Relaxed surfaces of Si3P4 (P-43m)

Miller indices refer to the conventional cell with roughly a = 5.0 Å. A slab's termination, or an adsorbate's site, needn't be the most stable one. Unless it was free, the lattice is the bulk crystal's, which may come from another functional.

A (100) slab (24 P and 18 Si atoms), relaxed in r2SCAN:
42
Lattice="7.1878 0 0 0 7.1878 0 0 0 28.9676" pbc="T T F"
Si 3.585 0.784 7.049
P 2.45 3.552 7.963
P 4.718 3.551 7.963
P 1.701 7.136 7.971
P 5.469 7.136 7.971
Si 1.887 1.773 9.343
Si 5.282 1.773 9.343
Si 1.919 5.34 9.35
Si 5.249 5.34 9.35
P 7.178 1.683 10.621
P 7.178 5.407 10.571
P 3.585 1.879 10.825
P 3.584 5.235 10.856
Si 7.178 3.568 11.891
Si 3.585 7.163 11.984
P 1.936 3.568 13.082
P 5.232 3.568 13.082
P 1.605 7.163 13.065
P 5.565 7.163 13.067
Si 1.774 1.758 14.46
Si 5.395 1.757 14.461
Si 1.773 5.379 14.459
Si 5.395 5.379 14.46
P 3.584 1.92 15.837
P 3.584 5.216 15.837
P 7.18 1.589 15.854
P 7.179 5.549 15.853
Si 7.179 3.569 16.935
Si 3.584 7.162 17.029
P 1.895 3.568 18.094
P 5.252 3.568 18.064
P 1.699 7.162 18.298
P 5.423 7.162 18.349
Si 1.789 1.871 19.576
Si 5.356 1.903 19.57
Si 5.356 5.233 19.57
Si 1.789 5.266 19.576
P 7.152 1.685 20.949
P 7.152 5.453 20.948
P 3.568 2.434 20.956
P 3.567 4.702 20.956
Si 0.8 3.569 21.871

A (100) slab (12 P and 9 Si atoms), relaxed in r2SCAN with the first 7 atoms held:
21
Lattice="5.0825 0 0 0 5.0825 0 0 0 27.8118" pbc="T T F"
Si 2.541 2.541 11.943
P 1.156 1.156 13.098
P 3.927 3.927 13.098
Si 2.541 0 14.484
Si 0 2.541 14.484
P 3.927 1.156 15.869
P 1.156 3.927 15.869
Si 3.161 1.922 7.235
P 1.163 1.201 7.99
P 3.881 3.919 7.99
Si 2.518 0 9.391
Si 0 2.565 9.391
P 3.911 1.172 10.777
P 1.146 3.937 10.805
Si 2.541 2.541 16.992
P 1.249 1.247 18.266
P 3.836 3.834 18.266
Si 2.543 0 19.633
Si 0 2.54 19.633
P 4.27 0.813 20.979
P 0.815 4.268 20.977

A (111) slab (16 P and 12 Si atoms), relaxed in r2SCAN with the first 14 atoms held:
28
Lattice="7.1878 0 0 3.5939 6.2248 0 0 0 23.4557" pbc="T T F"
P 7.188 4.15 9.794
P 1.959 1.131 10.06
P 5.228 1.131 10.06
P 3.594 3.962 10.06
Si 7.188 2.075 10.727
Si 5.391 5.187 10.727
Si 8.985 5.187 10.727
P 3.594 2.075 12.729
P 7.188 1.887 12.994
P 5.228 5.281 12.994
P 9.147 5.281 12.994
Si 3.594 0 13.661
Si 1.797 3.112 13.661
Si 5.391 3.112 13.661
P 3.5 0.81 6.581
P 4.642 2.778 6.583
P 7.121 0.026 6.839
P 8.354 3.465 7.504
Si 5.362 1.043 7.834
Si 1.621 1.257 7.843
Si 3.309 4.175 7.845
Si 1.694 0.901 15.837
P 8.765 3.099 15.9
P 5.493 3.175 15.925
P 7.149 5.94 15.92
P 10.634 6.009 16.175
Si 5.277 1.047 16.543
Si 3.536 3.819 16.939

A (111) slab (16 P and 12 Si atoms), relaxed in r2SCAN with the first 14 atoms held:
28
Lattice="7.1878 0 0 3.5939 6.2248 0 0 0 23.4557" pbc="T T F"
P 7.188 4.15 9.794
P 1.959 1.131 10.06
P 5.228 1.131 10.06
P 3.594 3.962 10.06
Si 7.188 2.075 10.727
Si 5.391 5.187 10.727
Si 8.985 5.187 10.727
P 3.594 2.075 12.729
P 7.188 1.887 12.994
P 5.228 5.281 12.994
P 9.147 5.281 12.994
Si 3.594 0 13.661
Si 1.797 3.112 13.661
Si 5.391 3.112 13.661
P 3.51 0.805 6.58
P 4.653 2.774 6.583
P 7.13 0.024 6.837
P 8.367 3.46 7.481
Si 5.37 1.039 7.834
Si 1.631 1.257 7.84
Si 3.316 4.171 7.841
Si 1.702 0.927 15.932
P 8.777 3.125 15.907
P 5.512 3.182 15.916
P 7.153 5.962 15.92
P 10.633 6.034 16.155
Si 5.266 1.076 16.628
Si 3.565 3.849 16.915

A (211) slab (20 P and 15 Si atoms), relaxed in r2SCAN with the first 14 atoms held:
35
Lattice="7.1878 0 0 0 8.8032 0 0 0 23.3385" pbc="T T F"
Si 1.797 5.869 10.16
Si 5.391 5.869 10.16
P 1.959 8.136 10.254
P 5.228 8.136 10.254
P 0 2.267 11.01
Si 0 0 11.197
P 3.594 2.002 11.197
Si 1.797 2.934 12.235
Si 5.391 2.934 12.235
P 1.635 5.202 12.329
P 5.553 5.202 12.329
P 3.594 8.136 13.085
Si 3.594 5.869 13.272
P 0 7.871 13.272
Si 0 5.906 6.896
P 0 8.206 6.862
P 3.594 7.382 7.143
P 2.458 1.961 7.484
P 4.73 1.961 7.484
Si 1.909 8.601 8.061
Si 5.278 8.601 8.061
P 3.594 5.252 8.886
P 0 4.997 9.06
Si 3.594 2.91 9.161
Si 1.741 0.056 14.265
Si 5.447 0.056 14.265
P 1.948 2.288 14.393
P 5.239 2.288 14.393
P 3.594 5.133 15.444
P 0 4.842 15.504
Si 0 2.559 15.551
Si 1.683 6.058 16.159
Si 5.504 6.058 16.159
P 1.134 8.226 16.437
P 6.054 8.226 16.437

A (211) slab (20 P and 15 Si atoms), relaxed in r2SCAN with the first 14 atoms held:
35
Lattice="7.1878 0 0 0 8.8032 0 0 0 23.3385" pbc="T T F"
Si 1.797 5.869 10.16
Si 5.391 5.869 10.16
P 1.959 8.136 10.254
P 5.228 8.136 10.254
P 0 2.267 11.01
Si 0 0 11.197
P 3.594 2.002 11.197
Si 1.797 2.934 12.235
Si 5.391 2.934 12.235
P 1.635 5.202 12.329
P 5.553 5.202 12.329
P 3.594 8.136 13.085
Si 3.594 5.869 13.272
P 0 7.871 13.272
P 0 8.116 6.841
Si 0 5.803 6.9
P 3.594 7.189 7.259
P 2.456 1.864 7.44
P 4.732 1.864 7.44
Si 1.883 8.524 8.062
Si 5.305 8.524 8.062
P 3.594 5.303 8.851
Si 3.594 2.837 9.111
P 0 4.982 9.076
Si 1.739 0.052 14.271
Si 5.448 0.052 14.271
P 1.95 2.285 14.389
P 5.238 2.285 14.389
P 3.594 5.139 15.434
Si 0 2.576 15.539
P 0 4.856 15.509
Si 1.694 6.043 16.211
Si 5.494 6.043 16.211
P 1.136 8.226 16.436
P 6.052 8.226 16.436

A (311) slab (28 P and 21 Si atoms), relaxed in r2SCAN with the first 23 atoms held:
49
Lattice="7.1878 0 0 3.5939 11.9196 0 0 0 24.9341" pbc="T T F"
P 3.594 4.432 10.135
P 7.188 4.139 10.273
P 5.553 10.343 10.412
P 8.822 10.343 10.412
Si 1.797 4.876 11.457
Si 5.391 4.876 11.457
Si 3.594 10.836 11.457
P 7.188 1.182 11.667
P 3.594 0.888 11.806
P 5.228 7.092 11.944
P 9.147 7.092 11.944
Si 1.797 1.625 12.99
Si 5.391 1.625 12.99
Si 7.188 7.585 12.99
P 7.188 9.85 13.2
P 3.594 9.557 13.338
P 1.635 3.842 13.477
P 5.553 3.842 13.477
Si 3.594 4.334 14.522
Si 5.391 10.294 14.522
Si 8.985 10.294 14.522
P 3.594 6.6 14.732
P 7.188 6.306 14.871
Si 4.373 8.736 6.986
P 3.597 10.888 7.052
P 7.159 9.799 7.35
P 2.471 1.433 8.115
P 4.74 1.406 8.131
Si 5.48 11.127 8.338
Si 8.906 11.099 8.337
Si 7.981 5.43 8.474
P 7.164 7.886 8.647
P 3.562 7.428 8.692
Si 5.299 8.164 9.942
Si 3.604 2.128 9.966
Si 9.034 8.159 9.959
P 1.963 0.575 14.991
P 5.235 0.586 15.001
Si 5.389 7.135 16.022
Si 8.985 7.102 16.033
Si 7.198 0.705 16.146
P 3.619 3.243 16.517
P 4.742 9.311 16.533
P 9.62 9.293 16.528
P 7.342 2.916 16.605
Si 5.593 4.099 17.023
Si 1.798 3.86 17.827
P 6.067 6.048 17.986
P 8.34 6.094 18.019
